Relaxed structures: F-43m CdSe(111)A on P-3m1 CaZn2As2(0001)

4 cells of CdSe(111)A on 4 of CaZn2As2(0001), with [01-1] along [11-20]; the film is strained by −4.3% and −4.3% in the plane and +3.9% along its normal. The learned potential PET-MAD placed the film on the substrate, for up to three pairs of terminations. DFT then relaxed up to 6 Å on each side of the interface, with the rest of the substrate held and the rest of the film rigid, and the same atoms of each slab alone.

The interface (32 As, 16 Ca, 28 Cd, 28 Se and 32 Zn atoms), relaxed in r2SCAN+rVV10:
136
Lattice="8.2672 0 0 -4.1336 7.1596 0 0 0 64.8" pbc="T T F"
Zn 2.067 1.195 6.661
Zn 6.2 1.195 6.661
Zn 0 4.774 6.661
Zn 4.134 4.774 6.661
As -0.003 2.387 7.035
As 4.131 2.387 7.035
As -2.07 5.967 7.035
As 2.064 5.967 7.035
Ca 0.002 0.005 8.974
Ca 4.136 0.005 8.974
Ca -2.064 3.585 8.974
Ca 2.069 3.585 8.974
As 2.067 1.193 10.775
As 6.2 1.193 10.775
As 0 4.773 10.775
As 4.133 4.773 10.775
Zn 0 2.386 11.542
Zn 4.134 2.386 11.542
Zn -2.067 5.966 11.542
Zn 2.067 5.966 11.542
Zn 2.067 1.193 13.357
Zn 6.2 1.193 13.357
Zn 0 4.773 13.357
Zn 4.134 4.773 13.357
As 0 2.386 14.129
As 4.134 2.386 14.129
As -2.067 5.966 14.129
As 2.067 5.966 14.129
Ca 0 0 15.931
Ca 4.134 0 15.931
Ca -2.067 3.58 15.931
Ca 2.067 3.58 15.931
As 2.067 1.193 17.733
As 6.2 1.193 17.733
As 0 4.773 17.733
As 4.134 4.773 17.733
Zn 0 2.386 18.505
Zn 4.134 2.386 18.505
Zn -2.067 5.966 18.505
Zn 2.067 5.966 18.505
Zn 2.067 1.193 20.32
Zn 6.2 1.193 20.32
Zn 0 4.773 20.32
Zn 4.134 4.773 20.32
As 0 2.386 21.092
As 4.134 2.386 21.092
As -2.067 5.966 21.092
As 2.067 5.966 21.092
Ca 0 0 22.894
Ca 4.134 0 22.894
Ca -2.067 3.58 22.894
Ca 2.067 3.58 22.894
As 2.067 1.193 24.696
As 6.2 1.193 24.696
As 0 4.773 24.696
As 4.134 4.773 24.696
Zn 0 2.386 25.468
Zn 4.134 2.386 25.468
Zn -2.067 5.966 25.468
Zn 2.067 5.966 25.468
Zn 2.067 1.193 27.283
Zn 6.2 1.193 27.283
Zn 0 4.773 27.283
Zn 4.134 4.773 27.283
As 0.003 2.38 28.045
As -2.067 5.966 28.045
As 2.073 5.967 28.046
As 4.136 2.384 28.056
Ca -2.056 3.586 29.836
Ca 2.053 3.587 29.834
Ca -0.002 7.144 29.837
Ca 8.266 0 29.852
As -0.006 4.772 31.58
As 2.043 1.187 31.709
As 6.207 1.185 31.712
As 4.128 4.793 31.708
Zn 4.127 2.389 32.258
Zn -0.005 2.478 32.362
Zn -1.985 5.92 32.361
Zn 1.983 5.917 32.359
Cd 1.909 1.144 34.513
Cd 6.314 1.14 34.511
Cd 4.136 4.969 34.51
Se -0.026 2.765 35.048
Se -1.751 5.82 35.036
Se 1.757 5.815 35.039
Se 4.117 2.419 35.173
Cd -0.012 2.343 37.654
Cd -2.072 5.927 37.657
Cd 2.051 5.938 37.659
Cd 4.115 2.365 37.816
Se -2.05 3.556 38.742
Se 2.022 3.566 38.743
Se -0.012 7.107 38.742
Se 4.128 7.12 38.697
Cd 2.046 3.553 41.359
Cd 6.18 3.553 41.359
Cd -0.021 7.132 41.359
Cd 4.113 7.132 41.359
Se 2.046 1.166 42.399
Se 6.179 1.166 42.399
Se -0.021 4.746 42.399
Se 4.112 4.746 42.399
Cd 2.046 1.166 45.023
Cd 6.18 1.166 45.023
Cd -0.021 4.746 45.023
Cd 4.113 4.746 45.023
Se -0.021 2.36 46.063
Se 4.112 2.36 46.063
Se -2.088 5.939 46.063
Se 2.046 5.939 46.063
Cd -0.021 2.359 48.688
Cd 4.113 2.359 48.688
Cd -2.087 5.939 48.688
Cd 2.046 5.939 48.688
Se 2.046 3.553 49.728
Se 6.179 3.553 49.728
Se -0.021 7.133 49.728
Se 4.112 7.133 49.728
Cd 2.046 3.553 52.352
Cd 6.18 3.553 52.352
Cd -0.021 7.132 52.352
Cd 4.113 7.132 52.352
Se 4.112 4.744 53.349
Se 2.047 1.169 53.35
Se 6.177 1.168 53.375
Se -0.016 4.743 53.451
Cd 2.186 1.273 55.962
Cd 6.033 1.266 56.004
Cd 4.106 4.6 55.962
Cd 0.087 4.697 56.096
Se -2.052 5.94 56.988
Se -0.026 2.296 57.147
Se 2.108 5.997 57.147
Se 4.093 2.386 57.268
Cd -4.031 7.077 58.155

The strained slab of F-43m CdSe(111)A alone (28 Cd and 28 Se atoms), relaxed in r2SCAN+rVV10:
56
Lattice="8.2672 0 0 -4.1336 7.1596 0 0 0 38.4" pbc="T T F"
Cd 1.863 1.052 7.598
Cd 6.37 1.081 7.597
Cd 4.126 4.99 7.596
Se 4.114 2.377 7.7
Se -0.01 2.735 7.678
Se -1.736 5.748 7.673
Se 1.736 5.78 7.666
Cd -0.015 2.391 10.31
Cd -2.051 5.92 10.306
Cd 2.011 5.927 10.302
Cd 4.114 2.368 10.355
Se 4.117 7.126 11.325
Se 6.186 3.55 11.39
Se 2.051 3.558 11.391
Se -0.018 7.141 11.39
Cd 2.045 3.543 14.001
Cd 6.179 3.543 14.001
Cd -0.022 7.123 14.001
Cd 4.112 7.123 14.001
Se 2.045 1.157 15.041
Se 6.178 1.157 15.041
Se -0.022 4.736 15.041
Se 4.112 4.736 15.041
Cd 2.045 1.157 17.666
Cd 6.179 1.157 17.666
Cd -0.022 4.736 17.666
Cd 4.112 4.736 17.666
Se -0.022 2.35 18.706
Se 4.112 2.35 18.706
Se -2.089 5.93 18.706
Se 2.045 5.93 18.706
Cd -0.022 2.35 21.33
Cd 4.112 2.35 21.33
Cd -2.088 5.93 21.33
Cd 2.045 5.93 21.33
Se 2.045 3.543 22.37
Se 6.178 3.543 22.37
Se -0.022 7.123 22.37
Se 4.112 7.123 22.37
Cd 2.045 3.543 24.994
Cd 6.179 3.543 24.994
Cd -0.022 7.123 24.994
Cd 4.112 7.123 24.994
Se 2.046 1.159 25.993
Se 6.176 1.159 26.018
Se 4.111 4.735 25.992
Se -0.017 4.733 26.093
Cd 2.185 1.264 28.604
Cd 6.032 1.257 28.646
Cd 4.105 4.591 28.605
Cd 0.087 4.688 28.739
Se -2.053 5.93 29.63
Se -0.027 2.286 29.789
Se 2.107 5.987 29.79
Se 4.092 2.377 29.91
Cd -4.032 7.068 30.797

The interface (32 As, 16 Ca, 28 Cd, 28 Se and 32 Zn atoms), relaxed in r2SCAN+rVV10:
136
Lattice="8.2672 0 0 -4.1336 7.1596 0 0 0 67.2" pbc="T T F"
Zn 2.067 1.195 7.511
Zn 6.2 1.195 7.511
Zn 0 4.774 7.511
Zn 4.134 4.774 7.511
As -0.003 2.387 7.885
As 4.131 2.387 7.885
As -2.07 5.967 7.885
As 2.064 5.967 7.885
Ca 0.002 0.005 9.825
Ca 4.136 0.005 9.825
Ca -2.064 3.585 9.825
Ca 2.069 3.585 9.825
As 2.067 1.193 11.625
As 6.2 1.193 11.625
As 0 4.773 11.625
As 4.133 4.773 11.625
Zn 0 2.386 12.393
Zn 4.134 2.386 12.393
Zn -2.067 5.966 12.393
Zn 2.067 5.966 12.393
Zn 2.067 1.193 14.207
Zn 6.2 1.193 14.207
Zn 0 4.773 14.207
Zn 4.134 4.773 14.207
As 0 2.386 14.979
As 4.134 2.386 14.979
As -2.067 5.966 14.979
As 2.067 5.966 14.979
Ca 0 0 16.781
Ca 4.134 0 16.781
Ca -2.067 3.58 16.781
Ca 2.067 3.58 16.781
As 2.067 1.193 18.583
As 6.2 1.193 18.583
As 0 4.773 18.583
As 4.134 4.773 18.583
Zn 0 2.386 19.355
Zn 4.134 2.386 19.355
Zn -2.067 5.966 19.355
Zn 2.067 5.966 19.355
Zn 2.067 1.193 21.17
Zn 6.2 1.193 21.17
Zn 0 4.773 21.17
Zn 4.134 4.773 21.17
As 0 2.386 21.942
As 4.134 2.386 21.942
As -2.067 5.966 21.942
As 2.067 5.966 21.942
Ca 0 0 23.744
Ca 4.134 0 23.744
Ca -2.067 3.58 23.744
Ca 2.067 3.58 23.744
As 2.067 1.193 25.546
As 6.2 1.193 25.546
As 0 4.773 25.546
As 4.134 4.773 25.546
Zn 0 2.386 26.318
Zn 4.134 2.386 26.318
Zn -2.067 5.966 26.318
Zn 2.067 5.966 26.318
Zn 2.067 1.193 28.133
Zn 6.2 1.193 28.133
Zn 0 4.773 28.133
Zn 4.134 4.773 28.133
As 0.016 2.393 28.918
As 4.126 2.39 28.871
As 2.067 5.947 28.918
As -2.057 5.959 28.905
Ca 4.129 0.03 30.65
Ca 6.171 3.561 30.656
Ca -4.115 7.144 30.71
Ca 2.095 3.558 30.796
As 6.147 1.214 32.285
As 2.122 1.15 32.578
As 4.192 4.735 32.581
Zn 4.168 2.358 32.979
Zn -2.009 5.925 33.113
Zn -0.043 2.137 33.301
As 0.118 4.694 33.33
Zn 2.251 6.112 33.299
Se 7.793 0.265 35.038
Cd -0.119 4.826 35.99
Cd 6.045 1.281 36.744
Cd 1.584 1.176 36.764
Cd 3.88 5.151 36.761
Se 3.822 2.533 37.282
Se -2.05 5.921 37.56
Se -0.253 2.744 37.682
Se 1.615 5.995 37.667
Cd 3.917 2.426 40.045
Cd -2.258 5.99 40.188
Cd 1.838 5.988 40.248
Cd -0.21 2.438 40.255
Se 3.923 0.035 41.222
Se 8.057 0.035 41.222
Se 1.856 3.615 41.222
Se 5.99 3.615 41.222
Cd 3.923 0.035 43.847
Cd 8.057 0.035 43.847
Cd 1.857 3.615 43.847
Cd 5.99 3.615 43.847
Se 1.856 1.229 44.887
Se 5.99 1.229 44.887
Se -0.21 4.809 44.887
Se 3.923 4.809 44.887
Cd 1.857 1.229 47.511
Cd 5.99 1.229 47.511
Cd -0.21 4.808 47.511
Cd 3.923 4.808 47.511
Se -0.21 2.422 48.551
Se 3.923 2.422 48.551
Se -2.277 6.002 48.551
Se 1.856 6.002 48.551
Cd -0.21 2.422 51.175
Cd 3.923 2.422 51.175
Cd -2.277 6.002 51.175
Cd 1.857 6.002 51.175
Se 3.923 0.035 52.215
Se 8.057 0.035 52.215
Se 1.856 3.615 52.215
Se 5.99 3.615 52.215
Cd 3.917 0.048 54.835
Cd 8.067 0.052 54.836
Cd 1.858 3.615 54.836
Cd 5.989 3.626 54.845
Se 1.859 1.238 55.837
Se 5.99 1.221 55.89
Se -0.195 4.824 55.891
Se 3.909 4.829 55.894
Cd 1.861 1.244 58.468
Cd 5.994 1.665 58.474
Cd -0.566 4.611 58.48
Cd 4.291 4.612 58.479
Se -0.149 2.399 59.682
Se 3.87 2.401 59.682
Se -2.271 6.082 59.678

The strained slab of F-43m CdSe(111)A alone (28 Cd and 28 Se atoms), relaxed in r2SCAN+rVV10:
56
Lattice="8.2672 0 0 -4.1336 7.1596 0 0 0 38.4" pbc="T T F"
Se 8.066 0.033 6.666
Cd 1.676 1.114 8.286
Cd 6.191 1.127 8.281
Cd 3.939 5.024 8.286
Se 3.931 2.419 9.025
Cd -0.174 4.813 9.463
Se -0.197 2.327 9.733
Se -2.337 6.041 9.728
Se 1.97 6.063 9.741
Cd 3.926 2.403 11.979
Cd -0.207 2.397 12.316
Cd -2.279 5.985 12.312
Cd 1.864 5.984 12.322
Se 3.926 0.017 13.274
Se 8.059 0.017 13.274
Se 1.859 3.597 13.274
Se 5.993 3.597 13.274
Cd 3.926 0.017 15.898
Cd 8.06 0.017 15.898
Cd 1.859 3.597 15.898
Cd 5.993 3.597 15.898
Se 1.859 1.21 16.938
Se 5.993 1.21 16.938
Se -0.208 4.79 16.938
Se 3.926 4.79 16.938
Cd 1.859 1.21 19.563
Cd 5.993 1.21 19.563
Cd -0.207 4.79 19.563
Cd 3.926 4.79 19.563
Se -0.208 2.404 20.603
Se 3.926 2.404 20.603
Se -2.275 5.983 20.603
Se 1.859 5.983 20.603
Cd -0.207 2.404 23.227
Cd 3.926 2.404 23.227
Cd -2.274 5.983 23.227
Cd 1.859 5.983 23.227
Se 3.926 0.017 24.267
Se 8.059 0.017 24.267
Se 1.859 3.597 24.267
Se 5.993 3.597 24.267
Cd 3.919 0.029 26.887
Cd 8.07 0.034 26.887
Cd 1.861 3.597 26.888
Cd 5.992 3.608 26.897
Se 1.862 1.219 27.889
Se 5.993 1.203 27.942
Se -0.192 4.806 27.943
Se 3.912 4.811 27.946
Cd 1.863 1.225 30.52
Cd 5.997 1.647 30.526
Cd -0.564 4.593 30.532
Cd 4.293 4.594 30.531
Se -0.146 2.381 31.734
Se 3.873 2.383 31.734
Se -2.268 6.064 31.73
